Relaxed structures from a DFT study of Ga on As's site at the Ga core of the 90° Shockley partial in GaAs (F-43m)

They can include metastable forms and reference structures, such as a clean host or a free molecule. Learned potentials proposed many of the starting structures, and made any amorphous part.

The defect in the dipole's cell (As287Ga289, charge +1, net moment 1 μB), relaxed in r2SCAN:
576
Lattice="19.6274 -19.6999 0.0151 21.968 19.6999 -0.0305 0 0 16.0337" pbc="T T T"
As 20.448 -16.824 0.019
Ga 22.737 -15.989 0.023
As 15.685 -13.54 0.013
As 22.627 -13.534 0.013
Ga 18.005 -12.714 0.014
Ga 24.904 -12.665 0.007
As 10.983 -10.263 0.022
As 17.972 -10.254 0.006
Ga 20.29 -9.434 0.004
Ga 29.508 -6.193 0.015
Ga 8.641 -6.082 0.019
As 29.565 -3.736 0.008
As 8.622 -3.607 0.025
Ga 3.841 -2.864 0.024
Ga 1.139 0.421 0.031
Ga 13.572 0.512 0.022
As 35.45 2.822 0.005
As 7.634 2.944 0.011
Ga 23.455 3.711 -0.014
Ga 37.764 3.704 -0.008
As 16.667 6.139 -0.004
As 30.599 6.101 0.03
As 23.574 6.166 -0.007
Ga 32.939 6.949 0
Ga 18.97 6.964 -0.009
Ga 25.908 6.983 -0.001
As 12.14 9.428 -0.014
As 19.013 9.418 -0.002
As 25.956 9.447 -0.002
Ga 14.437 10.215 0.022
Ga 21.314 10.256 -0.009
Ga 28.286 10.275 0.011
As 21.289 12.714 -0.01
As 28.283 12.748 -0.003
Ga 16.697 13.466 -0.011
Ga 23.596 13.543 -0.011
As 23.499 16.001 -0.017
Ga 18.862 16.798 -0.018
As 3.493 -0.412 0.099
Ga 30.582 3.617 0.083
As 14.412 12.651 0.065
Ga 31.878 -3.013 0.213
Ga 8.245 0.543 0.165
As 32.435 -0.625 0.724
As 34.73 -0.617 1.742
Ga 10.968 0.693 1.679
As 12.263 -3.644 1.893
As 28.786 -0.472 1.942
As 14.966 -0.385 1.916
Ga 24.307 0.43 1.923
As 16.992 -16.821 2.015
Ga 19.296 -15.986 2.021
As 19.175 -13.535 2.015
As 26.042 -13.476 2.003
Ga 14.475 -12.757 2.018
Ga 21.478 -12.711 2.015
As 14.471 -10.277 2.01
As 21.442 -10.257 2.006
As 28.305 -10.232 1.992
Ga 30.618 -9.495 2
Ga 9.818 -9.404 2.03
Ga 16.804 -9.442 2.012
Ga 23.74 -9.425 2.007
As 30.61 -7.07 2.005
As 16.844 -6.974 2.009
As 23.77 -6.974 2
As 9.836 -6.913 2.021
Ga 19.178 -6.156 2.003
Ga 26.073 -6.164 1.997
Ga 12.193 -6.11 1.965
As 5.068 -3.654 2.03
As 19.3 -3.696 2.001
As 26.165 -3.709 1.991
Ga 35.114 -3.036 2.007
Ga 21.635 -2.86 1.99
Ga 28.47 -2.928 2.008
Ga 7.4 -2.778 2.046
Ga 14.651 -2.837 1.968
As 21.947 -0.411 1.968
Ga 17.329 0.407 1.957
Ga 39.292 0.429 1.975
As 4.252 2.879 2.013
As 17.662 2.854 1.984
As 24.62 2.875 1.978
As 10.893 3.087 1.978
Ga 34.158 3.568 2.009
Ga 19.981 3.691 1.984
Ga 26.998 3.67 1.992
Ga 6.49 3.792 1.995
Ga 13.204 3.8 1.977
As 20.108 6.146 1.994
As 27.081 6.139 1.997
As 34.102 6.066 1.996
As 13.255 6.225 1.997
Ga 29.431 6.939 2.039
Ga 8.695 7.042 1.957
Ga 15.561 6.978 2.002
Ga 22.421 6.986 1.995
As 15.579 9.415 2.02
As 22.472 9.445 1.997
As 29.462 9.426 2.014
Ga 17.871 10.236 2.003
Ga 24.79 10.275 1.999
As 17.839 12.685 2.004
As 24.779 12.738 1.995
Ga 20.126 13.522 1.994
Ga 27.101 13.579 2
As 20.021 15.976 1.984
Ga 22.303 16.815 1.983
As 21.984 19.272 1.991
Ga 32.897 -6.298 2.113
Ga 4.71 0.438 2.069
As 31.706 2.771 2.136
As 32.86 -3.868 2.238
As 7.129 -0.31 2.201
Ga 31.032 0.398 2.449
As 11.672 -0.385 3.772
Ga 11.151 -2.81 3.915
As 38.091 -0.433 3.917
Ga 27.637 0.407 3.896
Ga 35.705 0.412 3.881
As 20.448 -16.826 4.024
Ga 22.735 -15.99 4.031
As 15.681 -13.552 4.017
As 22.62 -13.54 4.021
Ga 18.003 -12.724 4.016
Ga 24.903 -12.702 4.023
As 10.984 -10.274 4.028
As 17.976 -10.265 4.01
As 24.864 -10.26 4.012
Ga 27.157 -9.46 4.002
Ga 13.313 -9.418 4.013
Ga 20.292 -9.441 4.01
As 20.33 -6.984 4.002
As 27.159 -7.03 4.003
As 13.339 -6.936 3.997
Ga 29.47 -6.327 4.009
Ga 15.685 -6.121 4.008
Ga 22.641 -6.15 4.001
Ga 8.675 -6.028 4.031
As 29.463 -3.913 3.997
As 36.247 -3.768 4.03
As 22.757 -3.695 3.992
As 15.777 -3.649 4.008
As 8.688 -3.519 4.04
Ga 3.812 -2.874 4.019
Ga 18.149 -2.856 3.999
Ga 25.07 -2.87 3.99
As 3.489 -0.416 4.021
As 18.424 -0.405 3.998
As 25.334 -0.418 3.961
Ga 1.157 0.422 3.999
Ga 13.998 0.419 3.994
Ga 20.802 0.421 3.979
As 28.14 2.829 4.019
As 14.263 2.878 3.968
As 21.121 2.868 3.983
As 35.421 2.853 3.996
As 7.548 3.014 4.027
Ga 16.566 3.688 3.992
Ga 23.462 3.701 3.982
Ga 37.761 3.692 3.98
Ga 9.797 3.891 4.016
As 16.67 6.14 4.005
As 23.581 6.162 3.993
As 9.822 6.3 3.977
Ga 32.94 6.934 4.009
Ga 12.132 7.026 4.003
Ga 18.973 6.962 3.999
Ga 25.916 6.984 3.997
As 19.012 9.414 4.002
As 12.131 9.452 4.006
As 25.966 9.454 3.999
Ga 14.442 10.198 4.033
Ga 21.311 10.252 4.002
Ga 28.299 10.292 4.01
As 21.283 12.708 3.998
As 28.308 12.776 4.002
Ga 16.696 13.482 4.016
Ga 23.586 13.534 3.996
As 23.479 15.99 3.988
Ga 18.864 16.815 3.981
Ga 30.566 3.608 4.131
As 30.593 6.093 4.072
As 14.429 12.626 4.075
Ga 31.673 -3.039 4.241
Ga 8.04 0.625 4.339
As 31.153 -0.636 4.769
Ga 10.253 0.631 5.437
As 28.846 -0.617 5.756
As 34.789 -0.482 5.93
Ga 39.268 0.414 5.931
As 10.922 2.951 5.94
As 16.968 -16.832 6.019
Ga 19.278 -16 6.025
As 19.165 -13.546 6.024
As 26.034 -13.488 6.043
Ga 14.514 -12.719 6.023
Ga 21.469 -12.721 6.026
As 14.494 -10.254 6.011
As 21.433 -10.266 6.017
As 28.301 -10.226 6.015
Ga 30.611 -9.475 6.029
Ga 9.819 -9.409 6.031
Ga 16.821 -9.432 6.011
Ga 23.731 -9.433 6.014
As 16.859 -6.97 5.998
As 23.756 -6.985 6.009
As 30.608 -7.046 6.036
As 9.831 -6.918 6.032
Ga 19.19 -6.153 6.002
Ga 26.059 -6.191 6.008
Ga 12.178 -6.077 6.007
As 5.007 -3.705 6.023
As 19.312 -3.695 5.989
As 26.126 -3.747 6.004
As 12.227 -3.584 6.001
Ga 28.427 -3.021 5.981
Ga 21.644 -2.86 5.994
Ga 35.089 -2.945 6.018
Ga 7.312 -2.827 6.031
Ga 14.634 -2.802 6.032
As 21.942 -0.41 5.978
Ga 17.3 0.418 6.032
Ga 24.272 0.442 5.975
As 4.222 2.881 6.034
As 17.679 2.861 5.997
As 24.6 2.884 5.995
Ga 13.212 3.736 5.979
Ga 19.999 3.689 5.992
Ga 26.962 3.697 5.994
Ga 34.238 3.683 6.04
As 20.114 6.147 6.001
As 34.157 6.144 6.012
As 13.25 6.178 5.991
As 27.068 6.157 6.009
Ga 8.687 7.045 5.996
Ga 15.551 6.966 6.013
Ga 22.427 6.976 5.999
Ga 29.415 6.966 6.047
As 15.576 9.405 6.035
As 22.468 9.434 6.003
As 29.455 9.443 6.023
Ga 17.872 10.223 6.008
Ga 24.784 10.255 6.004
As 17.847 12.669 6.008
As 24.757 12.714 6.001
Ga 20.127 13.529 6.001
Ga 27.073 13.539 6.001
As 20.021 15.987 5.99
Ga 22.305 16.824 5.992
As 22 19.284 5.97
Ga 32.905 -6.287 6.089
As 6.752 -0.414 6.139
As 14.9 -0.344 6.133
Ga 4.471 0.422 6.08
Ga 6.474 3.773 6.051
As 32.874 -3.853 6.17
As 31.908 2.821 6.151
Ga 32.557 0.441 6.458
As 10.177 -0.407 7.697
Ga 10.829 -2.804 7.919
As 25.482 -0.412 7.921
Ga 27.882 0.422 7.889
Ga 35.947 0.386 7.887
As 20.43 -16.829 8.037
Ga 22.713 -15.99 8.045
As 15.688 -13.547 8.029
As 22.619 -13.535 8.034
Ga 18.007 -12.718 8.031
Ga 24.895 -12.666 8.031
As 10.983 -10.264 8.039
As 17.976 -10.258 8.02
As 24.875 -10.224 8.022
Ga 13.318 -9.433 8.013
Ga 20.292 -9.435 8.021
Ga 27.174 -9.413 8.016
As 13.361 -6.959 7.986
As 20.328 -6.975 8.012
As 27.2 -6.97 8.017
Ga 15.707 -6.151 8.003
Ga 29.508 -6.192 8.032
Ga 8.603 -6.13 8.037
Ga 22.642 -6.144 8.012
As 36.241 -3.793 8.005
As 8.513 -3.669 8.044
As 15.831 -3.692 7.989
As 22.761 -3.684 8.003
As 29.566 -3.735 8.025
Ga 3.821 -2.872 8.042
Ga 18.188 -2.873 7.998
Ga 25.079 -2.854 8.001
As 18.513 -0.426 7.979
As 38.25 -0.437 7.976
Ga 20.836 0.425 7.977
As 35.452 2.82 8.022
As 7.62 2.89 8.021
As 21.127 2.872 8
As 28.173 2.859 7.977
As 14.344 3.004 8.002
Ga 23.46 3.71 8.001
Ga 37.767 3.698 8.009
Ga 9.858 3.795 7.958
Ga 16.634 3.752 8.002
As 30.597 6.101 8.046
As 9.831 6.225 7.977
As 16.704 6.186 8.015
As 23.575 6.164 8.008
Ga 32.938 6.948 8.017
Ga 12.132 6.992 7.995
Ga 18.999 6.992 8.008
Ga 25.906 6.975 8.015
As 12.134 9.42 8.003
As 19.024 9.438 8.015
As 25.947 9.436 8.014
Ga 14.432 10.211 8.04
Ga 21.322 10.265 8.008
Ga 28.274 10.255 8.028
As 21.288 12.719 8.007
As 28.252 12.72 8.015
Ga 16.697 13.466 8.006
Ga 23.591 13.541 8.007
As 23.484 15.996 8.001
Ga 18.865 16.798 8
As 3.456 -0.421 8.118
Ga 1.114 0.415 8.052
Ga 7.888 0.414 8.122
Ga 30.581 3.616 8.099
As 14.411 12.649 8.082
Ga 31.879 -3.013 8.23
Ga 13.89 0.617 8.22
As 32.437 -0.625 8.742
Ga 11.632 0.62 9.321
As 34.733 -0.618 9.761
As 12.249 -3.589 9.867
Ga 24.311 0.432 9.938
As 10.964 2.936 9.928
As 16.992 -16.824 10.037
Ga 19.294 -15.989 10.046
As 19.174 -13.537 10.036
As 26.039 -13.496 10.016
Ga 14.477 -12.763 10.03
Ga 21.476 -12.713 10.037
As 14.476 -10.285 10.017
As 21.44 -10.258 10.025
As 28.303 -10.241 10.01
Ga 30.614 -9.497 10.016
Ga 9.82 -9.402 10.048
Ga 16.807 -9.447 10.024
Ga 23.737 -9.422 10.026
As 30.608 -7.072 10.021
As 16.851 -6.979 10.017
As 23.767 -6.97 10.018
As 9.835 -6.909 10.035
Ga 19.183 -6.157 10.016
Ga 26.07 -6.158 10.016
Ga 12.186 -6.075 9.957
As 19.31 -3.696 10.011
As 26.162 -3.703 10.008
Ga 35.114 -3.037 10.025
Ga 21.642 -2.855 10.004
Ga 28.468 -2.926 10.024
Ga 14.683 -2.83 9.973
As 28.78 -0.469 9.957
As 15.193 -0.411 10.018
As 21.955 -0.406 9.981
Ga 17.485 0.418 10.007
Ga 39.301 0.426 10.005
As 4.234 2.872 10.029
As 17.704 2.871 10.007
As 24.621 2.877 9.997
Ga 34.157 3.566 10.026
Ga 20.01 3.702 10.009
Ga 26.998 3.672 10.01
Ga 6.481 3.764 9.995
Ga 13.206 3.825 9.988
As 27.081 6.14 10.015
As 34.102 6.065 10.012
As 13.266 6.242 10.014
As 20.122 6.156 10.012
Ga 8.692 7.03 9.973
Ga 15.572 6.989 10.021
Ga 22.431 6.989 10.014
As 15.583 9.423 10.038
As 22.473 9.447 10.015
As 29.463 9.427 10.032
Ga 17.875 10.243 10.022
Ga 24.789 10.271 10.018
As 17.841 12.69 10.022
As 24.769 12.731 10.015
Ga 20.128 13.526 10.015
Ga 27.088 13.564 10.023
As 20.023 15.979 10.005
Ga 22.306 16.817 10.009
As 21.999 19.275 10.034
Ga 32.896 -6.3 10.13
As 5.037 -3.675 10.052
Ga 7.358 -2.808 10.095
Ga 4.647 0.426 10.106
Ga 29.432 6.94 10.057
As 31.704 2.771 10.153
As 32.86 -3.869 10.255
As 7.025 -0.354 10.254
Ga 31.028 0.398 10.464
As 11.779 -0.369 11.611
Ga 11.205 -2.774 11.93
As 38.091 -0.433 11.94
Ga 27.634 0.408 11.915
Ga 35.704 0.413 11.899
Ga 9.837 3.82 11.946
As 20.454 -16.828 12.05
As 15.68 -13.552 12.034
As 22.623 -13.544 12.042
Ga 18.002 -12.723 12.035
Ga 24.906 -12.708 12.032
As 10.985 -10.274 12.043
As 17.974 -10.264 12.028
As 24.864 -10.263 12.026
Ga 27.156 -9.459 12.015
Ga 13.315 -9.422 12.011
Ga 20.29 -9.44 12.027
As 20.328 -6.982 12.02
As 27.157 -7.029 12.018
As 13.345 -6.943 11.976
Ga 29.469 -6.326 12.025
Ga 15.693 -6.134 12.016
Ga 22.638 -6.147 12.019
Ga 8.687 -6.011 12.047
As 29.461 -3.912 12.013
As 36.247 -3.768 12.049
As 15.799 -3.668 12.008
As 22.755 -3.691 12.011
Ga 18.168 -2.861 12.01
Ga 25.068 -2.866 12.009
As 25.33 -0.414 11.982
Ga 14.064 0.397 12.005
Ga 20.852 0.422 12.019
As 28.139 2.83 12.037
As 14.277 2.872 11.969
As 21.132 2.872 12.014
As 35.42 2.853 12.015
As 7.567 2.993 12.017
Ga 16.569 3.689 12.005
Ga 23.469 3.706 12.007
Ga 37.761 3.692 12.001
As 16.678 6.142 12.021
As 23.586 6.166 12.014
As 9.838 6.251 11.966
Ga 32.94 6.934 12.026
Ga 12.13 7.029 12.011
Ga 18.978 6.965 12.015
Ga 25.92 6.989 12.017
As 19.015 9.417 12.02
As 12.129 9.454 12.022
As 25.971 9.459 12.018
Ga 21.314 10.255 12.02
Ga 28.303 10.299 12.029
As 21.286 12.711 12.018
As 28.318 12.785 12.02
Ga 16.696 13.482 12.034
Ga 23.59 13.538 12.018
As 23.486 15.994 12.014
Ga 18.864 16.815 12.001
Ga 22.742 -15.995 12.057
As 8.72 -3.5 12.056
Ga 3.821 -2.871 12.055
As 3.526 -0.411 12.106
As 18.501 -0.413 12.054
Ga 1.182 0.421 12.052
Ga 30.564 3.609 12.148
As 30.593 6.094 12.09
Ga 14.441 10.197 12.051
As 14.428 12.626 12.093
Ga 31.671 -3.039 12.257
Ga 8.081 0.606 12.305
As 31.15 -0.636 12.784
Ga 10.346 0.607 13.283
As 28.844 -0.618 13.773
As 34.783 -0.482 13.945
As 10.925 2.949 13.93
As 16.97 -16.829 14.039
Ga 19.283 -15.998 14.047
As 19.165 -13.543 14.043
As 26.048 -13.485 14.05
Ga 14.512 -12.714 14.038
Ga 21.471 -12.72 14.043
As 21.432 -10.265 14.035
As 14.489 -10.249 14.022
As 28.308 -10.234 14.018
Ga 30.613 -9.473 14.044
Ga 9.82 -9.405 14.048
Ga 16.818 -9.432 14.029
Ga 23.731 -9.435 14.028
As 16.856 -6.972 14.018
As 23.755 -6.986 14.025
As 9.842 -6.914 14.044
Ga 19.187 -6.154 14.022
Ga 26.058 -6.192 14.025
Ga 12.2 -6.115 13.993
As 5.054 -3.674 14.047
As 12.273 -3.65 13.983
As 19.31 -3.698 14.013
As 26.124 -3.747 14.022
Ga 28.425 -3.023 13.998
Ga 21.644 -2.861 14.017
Ga 35.087 -2.945 14.034
Ga 14.649 -2.84 14.026
As 21.956 -0.413 14.024
Ga 24.282 0.442 14.008
Ga 39.268 0.418 13.953
As 17.661 2.856 14.019
As 24.603 2.885 14.019
Ga 13.2 3.744 13.963
Ga 19.986 3.688 14.016
Ga 26.964 3.699 14.015
Ga 6.503 3.779 14.042
As 20.11 6.145 14.02
As 34.156 6.146 14.029
As 13.253 6.185 13.998
As 27.07 6.16 14.028
Ga 8.703 7.034 13.981
Ga 15.553 6.965 14.025
Ga 22.426 6.98 14.018
As 22.473 9.439 14.022
As 29.458 9.446 14.04
Ga 17.873 10.222 14.025
Ga 24.791 10.266 14.022
As 17.849 12.668 14.026
As 24.775 12.728 14.02
Ga 20.128 13.529 14.02
Ga 27.095 13.564 14.022
As 20.023 15.987 14.009
Ga 22.308 16.824 14.014
As 21.999 19.284 14
As 30.608 -7.044 14.052
Ga 32.905 -6.286 14.106
Ga 7.379 -2.798 14.069
As 14.924 -0.384 14.129
Ga 4.61 0.424 14.147
Ga 17.314 0.41 14.055
As 4.256 2.877 14.051
Ga 34.237 3.684 14.056
Ga 29.416 6.969 14.066
As 15.578 9.405 14.051
As 32.872 -3.853 14.186
As 31.907 2.822 14.167
As 6.953 -0.363 14.256
Ga 32.553 0.442 14.474
Ga 10.909 -0.359 15.525
Ga 11.006 -2.775 15.94
As 25.49 -0.416 15.947
Ga 27.887 0.42 15.909
Ga 35.939 0.388 15.9
Ga 9.858 3.847 15.937
As 24.879 -10.224 16.034
Ga 13.32 -9.435 16.032
Ga 27.18 -9.42 16.024
As 13.36 -6.965 16.006
As 20.325 -6.975 16.032
As 27.202 -6.975 16.03
Ga 15.704 -6.152 16.026
Ga 22.64 -6.148 16.031
As 36.239 -3.793 16.021
As 15.82 -3.694 16.016
As 22.76 -3.688 16.024
Ga 18.175 -2.879 16.02
Ga 25.078 -2.857 16.02
As 18.484 -0.43 16.02
As 38.239 -0.438 15.988
Ga 20.815 0.421 16.01
As 14.229 2.909 16.003
As 21.118 2.869 16.019
As 28.176 2.858 15.995
Ga 16.549 3.687 16.02
As 9.844 6.264 15.984
Ga 12.147 7.002 16.005
